Relaxed point defects in NaLa4Pd15 (R-3m)

Each is one defect in a periodic cell, named by the atoms that it adds and removes. Nearby atoms may have rearranged, and its site needn't be the most stable one. Unless it was free, the lattice is the bulk crystal's, which may come from another functional.

One interstitial H atom (HLa16Na4Pd60, net moment 1.6 μB), relaxed in r2SCAN with the lattice free:
81
Lattice="2.9506 5.1103 -0.0001 2.9503 -5.1101 0 0.0007 -17.0333 -47.9241" pbc="T T T"
H 2.976 -11.912 -47.511
Pd 2.98 -20.39 -46.799
Pd 1.536 -17.889 -46.799
Pd 4.423 -17.889 -46.799
Na 2.98 -15.316 -46.842
Pd 2.978 -16.966 -44.572
Pd 1.55 -14.493 -44.572
Pd 4.404 -14.493 -44.572
Na 2.978 -11.91 -44.556
La 2.973 -18.727 -42.326
Pd 1.482 -16.181 -42.223
Pd 4.464 -16.181 -42.223
Pd 2.973 -13.598 -42.223
La 2.969 -15.322 -39.845
Pd 1.495 -12.767 -39.806
Pd 4.444 -12.767 -39.806
Pd 2.969 -10.213 -39.806
Pd 2.966 -17.028 -37.38
Pd 1.491 -14.472 -37.38
Pd 4.442 -14.472 -37.38
La 2.966 -11.917 -37.384
Pd 2.964 -13.621 -34.942
Pd 1.489 -11.067 -34.942
Pd 4.439 -11.067 -34.942
La 2.964 -8.512 -34.946
La 2.962 -15.326 -32.505
Pd 1.486 -12.772 -32.502
Pd 4.438 -12.771 -32.502
Pd 2.962 -10.215 -32.502
La 2.961 -11.92 -30.062
Pd 1.485 -9.365 -30.063
Pd 4.437 -9.365 -30.064
Pd 2.961 -6.81 -30.064
Pd 2.96 -13.625 -27.624
Pd 1.484 -11.069 -27.624
Pd 4.435 -11.069 -27.624
La 2.96 -8.514 -27.624
Pd 2.959 -10.218 -25.185
Pd 1.484 -7.663 -25.185
Pd 4.434 -7.663 -25.184
La 2.959 -5.108 -25.182
La 2.959 -11.921 -22.745
Pd 1.483 -9.367 -22.742
Pd 4.434 -9.366 -22.743
Pd 2.959 -6.811 -22.743
La 2.96 -8.514 -20.304
Pd 1.484 -5.959 -20.304
Pd 4.436 -5.959 -20.304
Pd 2.96 -3.403 -20.304
Pd 2.962 -10.217 -17.865
Pd 1.486 -7.661 -17.865
Pd 4.437 -7.661 -17.864
La 2.962 -5.106 -17.866
Pd 2.963 -6.81 -15.426
Pd 1.487 -4.253 -15.426
Pd 4.439 -4.253 -15.425
La 2.963 -1.698 -15.424
La 2.965 -8.511 -12.982
Pd 1.49 -5.956 -12.985
Pd 4.44 -5.955 -12.985
Pd 2.965 -3.402 -12.985
La 2.968 -5.103 -10.543
Pd 1.492 -2.548 -10.547
Pd 4.444 -2.548 -10.548
Pd 2.968 0.008 -10.548
Pd 2.971 -6.804 -8.12
Pd 1.496 -4.25 -8.12
Pd 4.445 -4.25 -8.12
La 2.971 -1.694 -8.083
Pd 2.974 -3.415 -5.704
Pd 1.482 -0.832 -5.704
Pd 4.466 -0.831 -5.704
La 2.974 1.714 -5.598
Na 2.978 -5.097 -3.386
Pd 1.553 -2.513 -3.347
Pd 4.402 -2.512 -3.346
Pd 2.978 -0.045 -3.346
Na 2.98 -1.689 -1.095
Pd 1.513 0.871 -1.139
Pd 4.446 0.871 -1.139
Pd 2.98 3.411 -1.139
